Relaxed structures from a DFT study of a vacancy of O in LaAlO3 (R-3c)

They can include metastable forms and reference structures, such as a clean host or a free molecule. Learned potentials proposed many of the starting structures, and made any amorphous part.

A periodic cell (Al32La32O95, charge +2), relaxed in HSE06:
159
Lattice="0 0 -13.0697 0 -12.3752 4.3566 -10.7172 6.1876 4.3566" pbc="T T T"
Al -0.009 -6.189 -10.883
La -0.064 -0.018 -9.891
O -1.256 -7.103 -9.8
O -0.177 -4.645 -9.795
O -3.938 -2.458 -9.8
O -1.261 -2.181 -9.803
O -2.837 -0.002 -9.799
O -6.613 2.177 -9.8
Al -5.352 -3.09 -8.71
Al -8.031 1.555 -8.719
O -1.27 0.663 -7.68
O -1.415 -8.647 -7.643
La -5.349 -6.191 -7.62
O -2.501 -6.175 -7.629
O -4.092 -4.003 -7.63
O -1.402 -3.674 -7.6
La -2.713 -1.559 -7.645
La -8.041 -1.525 -7.613
O -5.188 -1.547 -7.622
O -6.764 0.632 -7.632
O -4.045 0.895 -7.611
O -7.86 3.099 -7.63
La -5.359 3.08 -7.634
O -9.466 5.27 -7.617
Al -0.017 -9.291 -6.524
Al -8.04 -4.64 -6.531
Al -2.68 -4.633 -6.533
Al -5.348 -0.001 -6.531
Al -8.051 4.636 -6.522
Al -0.111 -0.095 -6.438
O -1.3 -10.177 -5.479
La -2.692 -7.732 -5.463
O -3.939 -5.571 -5.457
La -8.034 1.536 -5.454
O -5.51 1.559 -5.465
O -9.294 3.694 -5.464
O -3.953 -9.91 -5.437
O -5.543 -7.729 -5.436
O -0.165 -7.737 -5.447
O -9.292 -5.56 -5.444
O -6.625 -5.261 -5.433
O -1.259 -5.269 -5.441
O -8.219 -3.093 -5.446
La -5.355 -3.091 -5.44
O -2.863 -3.097 -5.441
O -6.617 -0.91 -5.443
O -1.275 -0.943 -5.418
O -9.303 -0.635 -5.421
O -3.93 -0.62 -5.438
Al -2.669 -10.82 -4.37
Al -5.36 -6.182 -4.352
Al -0.001 -6.183 -4.359
Al -10.707 3.103 -4.365
Al -5.354 3.09 -4.36
Al -8.032 -1.553 -4.348
Al -2.695 -1.559 -4.342
O -2.519 -9.289 -3.258
La -0.06 -9.179 -3.269
O -4.11 -7.112 -3.263
O -1.409 -6.845 -3.271
O -10.54 -4.643 -3.259
La -8.044 -4.635 -3.322
O -5.169 -4.64 -3.273
La -2.68 -4.641 -3.268
O -6.776 -2.48 -3.279
O -1.439 -2.486 -3.26
O -4.11 -2.168 -3.271
La -10.716 -0.006 -3.276
La -5.36 0.001 -3.268
O -2.506 -0.015 -3.254
O -9.458 2.19 -3.265
O -4.09 2.171 -3.286
O -6.765 2.432 -3.271
La -7.995 4.566 -3.268
O -10.475 4.75 -3.312
O -6.801 -6.778 -3.222
O -9.431 -2.215 -3.211
O -7.877 -0.015 -3.248
Al -2.683 -7.732 -2.177
Al -5.341 -3.086 -2.194
Al -0.005 -3.09 -2.183
Al -8.037 1.541 -2.176
Al -2.677 1.539 -2.188
O -0.046 -10.808 -1.248
La -2.706 -10.806 -1.08
O -3.934 -8.64 -1.082
O -6.619 -8.355 -1.084
O -1.252 -8.364 -1.092
La -5.313 -6.221 -1.111
O -2.843 -6.183 -1.098
O -6.581 -4.006 -1.113
O -1.241 -4.013 -1.073
O -3.921 -3.709 -1.098
La -8.044 -1.513 -1.1
O -5.533 -1.545 -1.101
La -2.684 -1.549 -1.096
O -0.167 -1.533 -1.105
O -9.303 0.635 -1.092
O -3.939 0.637 -1.087
O -6.63 0.912 -1.074
La -10.711 3.037 -1.068
O -8.208 3.103 -1.098
La -5.352 3.086 -1.082
O -8.303 -6.184 -0.968
O -9.37 -3.815 -0.935
Al -7.901 -4.592 -0.097
Al -2.686 -4.637 -0.004
Al -5.363 -0.01 -0.005
O -1.408 -9.958 1.026
O -9.488 4.045 1.038
La -0.003 -12.368 1.143
O -5.209 -7.733 1.089
La -2.675 -7.739 1.096
O -6.916 -5.571 1.135
O -1.443 -5.564 1.095
O -4.158 -5.266 1.059
O -7.98 -3.211 1.145
La -5.332 -3.072 1.109
O -2.529 -3.1 1.097
La -0.003 -3.105 1.084
O -9.455 -0.918 1.082
O -4.108 -0.923 1.089
O -6.795 -0.692 1.069
O -1.426 -0.627 1.086
O -10.545 1.548 1.086
La -8.027 1.54 1.098
O -5.207 1.53 1.098
O -6.796 3.714 1.096
Al -5.373 -6.192 2.185
Al -8.051 -1.552 2.19
Al -2.687 -1.551 2.174
Al -5.37 3.092 2.183
O -9.247 -6.73 3.144
O -2.834 -9.275 3.239
O -1.247 -11.443 3.264
La -0.008 -9.268 3.267
O -6.588 -7.118 3.289
O -3.924 -6.808 3.256
O -5.516 -4.637 3.264
La -2.677 -4.645 3.267
O -9.289 -2.415 3.305
O -6.615 -2.184 3.26
La -10.713 0.012 3.283
O -8.194 0.017 3.255
La -5.362 0.006 3.267
O -9.287 2.483 3.254
La -8.034 4.634 3.267
La -7.991 -4.595 3.354
Al -8.028 -7.726 4.343
Al -2.674 -7.727 4.346
Al -10.7 -3.084 4.345
Al -0.001 -12.373 4.351
La -2.698 -10.815 5.433
O -4.103 -8.37 5.44
O -7.873 -6.186 5.44
O -9.467 -4.024 5.438
O -6.785 -3.722 5.443
O -9.459 0.913 5.445
O -10.563 -1.554 5.466

A periodic cell (Al32La32O95, charge +1, net moment 1 μB), relaxed in HSE06:
159
Lattice="0 0 -13.0697 0 -12.3752 4.3566 -10.7172 6.1876 4.3566" pbc="T T T"
O -1.24 -7.132 -9.801
O -0.166 -4.665 -9.767
O -3.921 -2.488 -9.801
O -1.241 -2.193 -9.833
O -2.837 -0.024 -9.766
La -0.025 -0.01 -9.835
O -6.599 2.149 -9.801
O -2.512 -6.159 -7.66
O -5.198 -1.524 -7.656
O -7.872 3.119 -7.657
O -1.438 -8.635 -7.599
La -5.357 -6.186 -7.622
La -0.001 -6.189 -7.629
O -4.116 -3.991 -7.595
O -1.43 -3.673 -7.612
La -2.702 -1.552 -7.636
La -8.041 -1.535 -7.619
O -6.791 0.646 -7.596
O -1.373 0.658 -7.612
O -4.092 0.936 -7.617
La -5.362 3.09 -7.629
O -9.478 5.287 -7.588
Al -0.008 -9.287 -6.53
Al -2.681 -4.639 -6.534
Al -0.071 -0.062 -6.472
Al -5.354 0 -6.533
Al -8.044 4.639 -6.529
O -1.256 -10.22 -5.457
O -3.925 -9.925 -5.474
La -2.68 -7.738 -5.451
O -3.923 -5.594 -5.453
O -6.604 -5.282 -5.472
O -1.24 -5.288 -5.477
O -9.282 -0.647 -5.466
O -3.915 -0.642 -5.476
O -9.279 3.687 -5.451
O -5.531 -7.755 -5.409
O -0.16 -7.762 -5.413
O -9.279 -5.584 -5.445
O -8.206 -3.116 -5.416
La -5.356 -3.096 -5.443
O -2.85 -3.122 -5.409
O -1.25 -0.964 -5.43
O -6.6 -0.941 -5.444
La -8.036 1.539 -5.449
O -5.514 1.53 -5.422
Al -2.675 -10.825 -4.362
Al -5.359 -6.186 -4.356
Al -0.001 -6.192 -4.355
Al -8.036 -1.549 -4.353
Al -10.714 3.098 -4.36
Al -5.358 3.093 -4.358
Al -2.688 -1.554 -4.349
O -2.513 -9.264 -3.296
La -0.015 -9.257 -3.268
O -1.435 -6.799 -3.269
O -10.55 -4.619 -3.294
La -8.044 -4.636 -3.298
O -5.185 -4.618 -3.304
La -2.681 -4.64 -3.268
O -4.123 -2.143 -3.269
O -7.881 0.016 -3.289
La -5.362 0.005 -3.268
O -2.514 0.017 -3.295
O -6.79 2.477 -3.269
La -8.023 4.614 -3.268
O -10.524 4.716 -3.318
O -4.122 -7.095 -3.235
O -6.805 -6.772 -3.245
O -6.798 -2.457 -3.239
O -1.449 -2.461 -3.23
O -9.463 -2.167 -3.243
O -9.479 2.199 -3.233
O -4.114 2.191 -3.244
Al -2.675 -7.736 -2.181
Al -5.349 -3.09 -2.187
Al -0.002 -3.093 -2.18
Al -8.038 1.546 -2.177
Al -2.679 1.543 -2.183
La -2.691 -10.818 -1.085
O -0.111 -10.846 -1.127
O -3.919 -8.673 -1.088
O -6.6 -8.373 -1.118
O -1.235 -8.383 -1.124
La -5.327 -6.211 -1.102
O -2.838 -6.211 -1.06
O -6.577 -4.04 -1.102
O -1.232 -4.04 -1.079
O -9.305 -3.779 -1.054
O -3.909 -3.733 -1.128
O -5.524 -1.571 -1.061
La -2.679 -1.551 -1.092
O -0.161 -1.562 -1.065
La -8.042 -1.532 -1.094
O -9.283 0.605 -1.088
O -3.922 0.606 -1.089
O -6.605 0.9 -1.114
La -10.713 3.054 -1.076
O -8.203 3.077 -1.062
La -5.354 3.088 -1.086
O -8.243 -6.205 -1.002
Al -7.949 -4.611 -0.063
Al -2.681 -4.639 -0.001
Al -5.361 -0.004 -0.003
Al -0.001 0.001 0.001
La -0.002 -12.368 1.119
O -1.432 -9.906 1.061
O -5.206 -7.709 1.056
La -2.678 -7.735 1.093
O -6.863 -5.545 1.14
O -1.451 -5.546 1.126
O -4.145 -5.24 1.074
O -7.924 -3.125 1.078
La -5.344 -3.077 1.1
O -2.526 -3.073 1.061
La -0.003 -3.095 1.087
O -9.479 -0.91 1.119
O -4.122 -0.903 1.122
O -6.805 -0.631 1.079
O -1.439 -0.601 1.09
La -8.034 1.547 1.093
O -10.553 1.568 1.057
O -5.205 1.562 1.062
O -6.805 3.735 1.123
O -9.491 4.052 1.064
Al -5.365 -6.189 2.181
Al -0.004 -6.188 2.182
Al -8.044 -1.55 2.183
Al -2.681 -1.548 2.177
Al -5.364 3.094 2.18
O -1.236 -11.467 3.236
O -9.259 -6.792 3.178
O -3.915 -6.829 3.23
O -6.598 -2.195 3.23
O -9.273 2.459 3.229
O -2.836 -9.301 3.286
La -0.002 -9.279 3.267
O -6.591 -7.136 3.275
O -5.517 -4.662 3.296
La -8.018 -4.625 3.3
La -2.677 -4.646 3.267
O -9.276 -2.475 3.281
La -10.715 -0.001 3.272
O -8.196 -0.016 3.293
La -5.359 0 3.267
La -8.035 4.635 3.267
Al -8.035 -7.731 4.35
Al -2.678 -7.731 4.353
Al -10.71 -3.09 4.351
Al -5.358 -3.093 4.357
Al -8.036 1.551 4.354
La -2.69 -10.82 5.44
O -4.119 -8.339 5.443
O -7.88 -6.166 5.411
O -6.801 -3.696 5.442
O -10.561 -1.527 5.422
O -9.476 0.943 5.445
O -9.483 -4.003 5.473
Al -8.039 -4.64 6.534

A periodic cell (Al32La32O95), relaxed in HSE06:
159
Lattice="0 0 -13.0697 0 -12.3752 4.3566 -10.7172 6.1876 4.3566" pbc="T T T"
O -0.17 -4.659 -9.775
O -1.241 -2.185 -9.832
O -2.849 -0.019 -9.772
Al -0.002 -3.095 -8.717
O -2.512 -6.166 -7.65
O -5.185 -1.522 -7.654
O -7.869 3.114 -7.651
O -1.44 -8.64 -7.602
La -0.003 -6.185 -7.623
O -4.119 -4.001 -7.596
O -6.793 -3.684 -7.611
O -1.44 -3.691 -7.625
La -8.04 -1.542 -7.622
La -2.68 -1.541 -7.631
O -6.795 0.639 -7.599
O -1.414 0.657 -7.607
O -9.476 0.947 -7.621
O -4.107 0.948 -7.619
O -9.479 5.281 -7.595
Al -0.009 -9.282 -6.534
Al -2.68 -4.638 -6.535
Al -5.356 0.002 -6.534
Al -0.003 -0.009 -6.531
Al -8.039 4.638 -6.535
O -1.254 -10.222 -5.458
O -3.924 -9.917 -5.471
O -6.6 -5.275 -5.47
O -1.237 -5.275 -5.475
O -9.28 -0.637 -5.466
O -3.917 -0.632 -5.471
O -5.53 -7.75 -5.419
O -0.171 -7.756 -5.416
La -2.678 -7.736 -5.443
O -3.92 -5.583 -5.443
O -8.213 -3.113 -5.413
La -5.357 -3.095 -5.446
O -2.847 -3.108 -5.421
O -6.599 -0.946 -5.447
O -1.242 -0.935 -5.449
La -8.035 1.546 -5.443
O -5.528 1.529 -5.42
O -9.279 3.694 -5.446
Al -2.68 -10.821 -4.362
Al -5.36 -6.186 -4.356
Al -0.003 -6.189 -4.354
Al -8.038 -1.547 -4.353
Al -2.68 -1.543 -4.357
Al -5.361 3.095 -4.356
La -5.36 -9.278 -3.267
O -2.509 -9.257 -3.299
O -6.802 -6.785 -3.266
O -1.449 -6.771 -3.266
O -10.549 -4.617 -3.298
La -8.044 -4.639 -3.272
O -5.193 -4.621 -3.291
La -2.684 -4.632 -3.268
O -9.472 -2.152 -3.253
O -4.119 -2.146 -3.267
O -7.87 0.019 -3.293
La -5.361 0.005 -3.268
O -2.508 0.02 -3.294
O -6.795 2.489 -3.267
O -10.556 4.666 -3.3
O -4.125 -7.098 -3.239
O -6.8 -2.458 -3.241
O -1.439 -2.454 -3.245
O -9.482 2.186 -3.239
O -4.118 2.185 -3.243
Al -2.677 -7.733 -2.181
Al -5.362 -3.091 -2.178
Al -0.001 -3.091 -2.179
Al -8.038 1.549 -2.178
Al -2.679 1.547 -2.182
La -2.673 -10.824 -1.093
O -0.137 -10.84 -1.086
O -3.917 -8.682 -1.09
O -6.595 -8.371 -1.12
O -1.237 -8.371 -1.118
La -10.71 -6.182 -1.076
O -8.204 -6.209 -1.051
La -5.356 -6.192 -1.09
O -2.853 -6.207 -1.059
La 0 -6.19 -1.092
O -6.608 -4.034 -1.088
O -1.244 -4.038 -1.093
O -9.3 -3.755 -1.091
O -3.924 -3.73 -1.113
La -8.045 -1.55 -1.086
O -5.533 -1.565 -1.063
O -0.171 -1.563 -1.064
La -2.679 -1.549 -1.089
O -9.279 0.598 -1.09
O -3.92 0.601 -1.09
O -6.599 0.91 -1.114
La -10.715 3.089 -1.088
O -8.209 3.072 -1.057
La -5.359 3.091 -1.092
Al -8.029 -4.643 -0.004
Al -2.682 -4.639 0
Al -5.362 -0.002 0
Al -0.003 0.002 0.002
Al -8.035 4.64 0
O -1.437 -9.888 1.076
La -8.051 -7.712 1.089
O -5.189 -7.711 1.059
La -2.68 -7.73 1.088
O -6.8 -5.541 1.12
O -1.441 -5.548 1.115
O -4.121 -5.238 1.092
La -10.706 -3.114 1.089
O -7.899 -3.088 1.072
La -5.363 -3.091 1.096
O -2.513 -3.073 1.061
La -0.003 -3.088 1.09
O -9.483 -0.908 1.12
O -4.126 -0.911 1.118
O -6.804 -0.609 1.086
O -1.45 -0.599 1.078
La -8.04 1.55 1.089
O -10.545 1.571 1.059
O -5.193 1.564 1.063
O -6.799 3.732 1.115
O -9.477 4.045 1.089
Al -5.357 -6.187 2.182
Al -0.001 -6.185 2.179
Al -8.044 -1.543 2.184
Al -2.679 -1.545 2.177
Al -5.36 3.096 2.178
O -1.236 -11.46 3.236
O -9.277 -6.829 3.23
O -3.919 -6.824 3.241
O -6.598 -2.183 3.238
O -9.28 2.46 3.242
O -2.847 -9.299 3.289
La 0 -9.281 3.267
O -6.599 -7.134 3.266
O -1.243 -7.13 3.266
O -5.526 -4.66 3.298
La -8.046 -4.645 3.254
La -2.679 -4.641 3.267
O -9.277 -2.479 3.278
O -3.92 -2.493 3.266
O -8.206 -0.014 3.294
La -5.359 0 3.267
O -6.601 2.151 3.267
La -8.037 4.639 3.267
Al -2.681 -7.732 4.356
Al -10.712 -3.086 4.356
Al -5.361 -3.093 4.358
Al -8.039 1.549 4.357
La -2.683 -10.824 5.444
O -4.119 -8.336 5.444
O -7.871 -6.166 5.416
La -5.362 -6.182 5.445
O -10.552 -1.525 5.423
La -10.715 -6.181 5.45
O -9.481 -4 5.476
Al -8.038 -4.637 6.533
O -9.278 -5.588 7.623

A periodic cell (Al32La32O95, charge +2), relaxed in DD-r2SCAN (22.6% exact exchange):
159
Lattice="0 0 -13.0462 0 -12.3347 4.3487 -10.6821 6.1673 4.3487" pbc="T T T"
Al -0.009 -6.172 -10.863
La -0.061 -0.023 -9.871
O -1.274 -7.044 -9.782
O -0.134 -4.632 -9.778
O -3.947 -2.413 -9.782
O -1.278 -2.21 -9.781
O -2.783 -0.002 -9.783
O -6.614 2.206 -9.782
Al -5.335 -3.082 -8.694
Al -8.004 1.547 -8.703
O -1.238 0.699 -7.664
O -1.387 -8.584 -7.628
La -5.331 -6.174 -7.604
O -2.535 -6.158 -7.612
La 0 -6.176 -7.617
O -4.055 -3.955 -7.618
O -1.374 -3.7 -7.586
La -2.706 -1.559 -7.629
La -8.014 -1.525 -7.599
O -5.213 -1.545 -7.607
O -6.718 0.664 -7.618
O -4.006 0.851 -7.595
O -7.876 3.085 -7.614
La -5.342 3.071 -7.618
O -9.41 5.287 -7.606
Al -0.016 -9.262 -6.512
Al -8.012 -4.627 -6.517
Al -2.67 -4.62 -6.519
Al -5.331 -0.004 -6.518
Al -8.024 4.617 -6.51
Al -0.11 -0.089 -6.426
O -1.315 -10.105 -5.466
O -5.448 1.551 -5.453
O -9.286 3.716 -5.456
O -3.961 -9.918 -5.425
O -5.481 -7.706 -5.426
La -2.683 -7.708 -5.45
O -0.12 -7.712 -5.438
O -9.284 -5.505 -5.433
O -3.947 -5.514 -5.444
O -6.624 -5.284 -5.421
O -1.274 -5.288 -5.43
O -8.147 -3.086 -5.435
La -5.337 -3.084 -5.43
O -2.809 -3.087 -5.432
O -6.618 -0.871 -5.434
O -1.293 -0.899 -5.411
O -9.294 -0.672 -5.412
O -3.943 -0.66 -5.425
La -8.009 1.528 -5.444
Al -2.658 -10.786 -4.361
Al 0 -6.165 -4.35
Al -10.67 3.091 -4.357
Al -5.336 3.078 -4.351
Al -5.343 -6.164 -4.342
Al -8.006 -1.55 -4.34
Al -2.685 -1.555 -4.334
O -2.553 -9.261 -3.251
La -0.058 -9.154 -3.261
O -4.073 -7.054 -3.258
O -1.385 -6.857 -3.264
O -10.55 -4.632 -3.252
La -8.017 -4.624 -3.311
O -5.198 -4.628 -3.262
La -2.672 -4.625 -3.261
O -6.731 -2.434 -3.272
O -1.41 -2.441 -3.257
O -4.072 -2.204 -3.263
La -5.34 -0.004 -3.261
O -9.404 2.215 -3.261
O -4.055 2.2 -3.278
O -6.723 2.388 -3.263
La -7.965 4.542 -3.261
O -10.474 4.734 -3.305
O -6.756 -6.796 -3.214
O -9.379 -2.248 -3.207
O -7.894 -0.017 -3.242
O -2.543 -0.016 -3.248
Al -2.675 -7.709 -2.172
Al -5.324 -3.078 -2.188
Al -0.004 -3.082 -2.18
Al -8.011 1.533 -2.171
Al -2.668 1.532 -2.183
O -0.004 -10.778 -1.235
La -2.7 -10.773 -1.076
O -3.944 -8.578 -1.08
O -6.617 -8.367 -1.08
O -1.272 -8.377 -1.087
La -5.297 -6.201 -1.105
O -2.795 -6.166 -1.094
O -6.585 -3.954 -1.106
O -1.262 -3.964 -1.073
O -3.932 -3.736 -1.092
La -8.016 -1.507 -1.098
O -5.467 -1.54 -1.099
La -2.674 -1.546 -1.092
O -0.123 -1.531 -1.103
O -9.292 0.669 -1.088
O -3.947 0.672 -1.083
O -6.629 0.868 -1.072
La -10.677 3.028 -1.068
O -8.138 3.089 -1.095
La -5.332 3.074 -1.078
O -8.234 -6.168 -0.967
O -9.357 -3.843 -0.941
Al -7.881 -4.575 -0.095
Al -2.677 -4.624 -0.003
Al -5.345 -0.012 -0.004
Al 0 -0.001 -0.005
O -1.38 -9.965 1.029
O -9.434 3.992 1.037
La -0.001 -12.33 1.138
O -5.233 -7.711 1.09
La -2.665 -7.714 1.095
O -6.878 -5.525 1.133
O -1.416 -5.512 1.092
O -4.124 -5.288 1.059
O -8.003 -3.206 1.144
La -5.31 -3.063 1.107
O -2.563 -3.093 1.098
La -0.001 -3.097 1.082
O -9.402 -0.881 1.08
O -4.072 -0.886 1.087
O -6.75 -0.733 1.068
O -1.398 -0.668 1.084
O -10.553 1.54 1.086
La -8.002 1.535 1.096
O -5.233 1.522 1.098
La -2.686 1.551 1.077
O -6.75 3.735 1.094
Al -5.355 -6.175 2.184
Al -8.025 -1.55 2.187
Al -2.677 -1.548 2.172
Al -5.352 3.079 2.18
O -9.235 -6.746 3.141
O -2.782 -9.247 3.236
O -8.123 0.014 3.249
O -1.265 -11.447 3.26
La -0.006 -9.242 3.262
O -6.587 -7.06 3.287
O -3.933 -6.825 3.254
La -7.964 -4.586 3.349
O -5.458 -4.623 3.257
La -2.667 -4.633 3.262
O -9.284 -2.372 3.297
O -6.617 -2.216 3.258
La -10.678 0.01 3.276
La -5.345 0.004 3.262
O -9.279 2.436 3.25
La -8.008 4.617 3.262
Al -8 -7.703 4.337
Al -2.664 -7.705 4.34
Al -10.666 -3.076 4.338
O -4.067 -8.382 5.432
O -7.89 -6.17 5.435
O -9.412 -3.974 5.429
O -6.738 -3.751 5.436
O -9.406 0.87 5.436
O -10.571 -1.552 5.457

A periodic cell (Al32La32O95, charge +1, net moment 1 μB), relaxed in DD-r2SCAN (22.6% exact exchange):
159
Lattice="0 0 -13.0462 0 -12.3347 4.3487 -10.6821 6.1673 4.3487" pbc="T T T"
O -1.414 -0.634 -11.957
O -1.258 -7.072 -9.783
O -0.129 -4.646 -9.752
O -1.259 -2.215 -9.81
O -2.791 -0.019 -9.752
La -0.025 -0.007 -9.816
O -1.412 -8.573 -7.588
La -5.34 -6.166 -7.607
La -0.002 -6.169 -7.614
O -2.542 -6.139 -7.642
O -4.082 -3.945 -7.585
O -1.405 -3.693 -7.597
La -8.015 -1.53 -7.605
O -5.219 -1.52 -7.639
La -2.694 -1.548 -7.621
O -6.748 0.677 -7.585
O -1.347 0.69 -7.6
O -4.058 0.898 -7.602
O -7.884 3.108 -7.639
La -5.344 3.081 -7.614
O -9.426 5.303 -7.579
Al -0.008 -9.254 -6.518
Al -2.672 -4.622 -6.521
Al -0.072 -0.056 -6.461
Al -5.338 0.001 -6.52
Al -8.018 4.625 -6.516
O -3.934 -9.924 -5.459
O -6.604 -5.296 -5.458
O -1.257 -5.3 -5.462
O -9.273 -0.676 -5.453
O -3.926 -0.671 -5.462
O -1.272 -10.149 -5.446
O -5.475 -7.727 -5.402
La -2.674 -7.709 -5.44
O -0.122 -7.732 -5.407
O -3.931 -5.538 -5.442
O -8.142 -3.102 -5.408
La -5.34 -3.083 -5.433
O -2.803 -3.107 -5.403
O -6.601 -0.901 -5.434
O -1.268 -0.922 -5.422
La -8.011 1.537 -5.439
O -5.459 1.528 -5.414
O -9.27 3.711 -5.442
Al -2.667 -10.788 -4.354
Al -10.679 3.09 -4.352
Al -5.343 -6.164 -4.347
Al -0.002 -6.17 -4.347
Al -8.011 -1.543 -4.344
Al -2.68 -1.547 -4.341
Al -5.341 3.084 -4.349
O -2.546 -9.235 -3.286
La -0.015 -9.225 -3.261
O -1.41 -6.81 -3.262
O -10.555 -4.605 -3.284
La -8.018 -4.621 -3.289
O -5.208 -4.603 -3.294
La -2.672 -4.624 -3.261
O -4.089 -2.171 -3.262
O -7.894 0.016 -3.281
La -5.344 0.003 -3.261
O -2.546 0.016 -3.286
O -6.749 2.437 -3.262
La -7.995 4.595 -3.261
O -10.524 4.701 -3.308
O -4.088 -7.038 -3.232
O -6.763 -6.783 -3.238
O -6.755 -2.414 -3.236
O -1.423 -2.418 -3.228
O -9.413 -2.194 -3.237
O -9.427 2.225 -3.231
O -4.08 2.217 -3.241
Al -2.668 -7.71 -2.175
Al -5.333 -3.079 -2.182
Al -0.003 -3.081 -2.175
Al -8.013 1.542 -2.173
Al -2.671 1.54 -2.178
La -2.686 -10.78 -1.081
O -0.076 -10.809 -1.122
O -3.929 -8.609 -1.086
O -6.601 -8.377 -1.111
O -1.255 -8.386 -1.116
La -5.313 -6.187 -1.098
O -2.794 -6.187 -1.06
La 0.001 -6.165 -1.082
O -6.579 -3.988 -1.099
O -1.25 -3.99 -1.078
O -9.295 -3.797 -1.052
O -3.919 -3.751 -1.12
O -5.467 -1.561 -1.061
O -0.123 -1.554 -1.065
La -8.016 -1.523 -1.092
La -2.672 -1.543 -1.089
O -9.274 0.64 -1.086
O -3.931 0.64 -1.086
O -6.606 0.866 -1.109
La -10.68 3.049 -1.075
O -8.139 3.07 -1.063
La -5.338 3.08 -1.083
O -8.181 -6.182 -1.003
Al -7.928 -4.592 -0.061
Al -2.674 -4.623 -0.001
Al -5.344 -0.003 -0.002
La -0.002 -12.328 1.116
O -1.407 -9.906 1.062
O -5.227 -7.685 1.059
La -2.669 -7.709 1.092
O -6.823 -5.497 1.135
O -1.426 -5.494 1.12
O -4.113 -5.257 1.074
O -7.938 -3.116 1.079
La -5.325 -3.067 1.099
O -2.556 -3.064 1.064
La -0.003 -3.085 1.085
O -9.425 -0.872 1.113
O -4.088 -0.867 1.117
O -6.762 -0.663 1.078
La -8.009 1.542 1.092
O -10.557 1.562 1.059
O -5.226 1.556 1.064
O -6.763 3.755 1.118
O -9.44 4.006 1.063
Al -5.349 -6.168 2.178
Al -0.005 -6.166 2.178
Al -8.019 -1.543 2.18
Al -2.673 -1.541 2.175
Al -5.347 3.084 2.177
O -1.254 -11.46 3.234
O -9.25 -6.799 3.177
O -3.924 -6.837 3.229
O -6.599 -2.218 3.229
O -9.265 2.42 3.227
O -2.79 -9.267 3.279
La -0.004 -9.246 3.262
O -6.59 -7.076 3.27
La -7.994 -4.608 3.294
O -5.464 -4.643 3.286
La -2.67 -4.628 3.262
O -9.268 -2.431 3.275
O -3.93 -2.443 3.263
O -8.132 -0.013 3.285
La -5.344 0.004 3.262
O -6.599 2.179 3.263
La -8.01 4.622 3.262
Al -0.001 -12.332 4.35
Al -8.009 -7.704 4.343
Al -2.67 -7.705 4.346
Al -10.676 -3.079 4.345
Al -5.342 -3.082 4.349
Al -8.01 1.547 4.347
La -2.68 -10.785 5.432
O -4.086 -8.345 5.435
O -7.893 -6.147 5.406
O -6.758 -3.719 5.434
O -10.565 -1.523 5.415
O -9.426 0.906 5.437
O -9.43 -3.956 5.461
Al -8.014 -4.624 6.523
O -9.27 -5.529 7.612
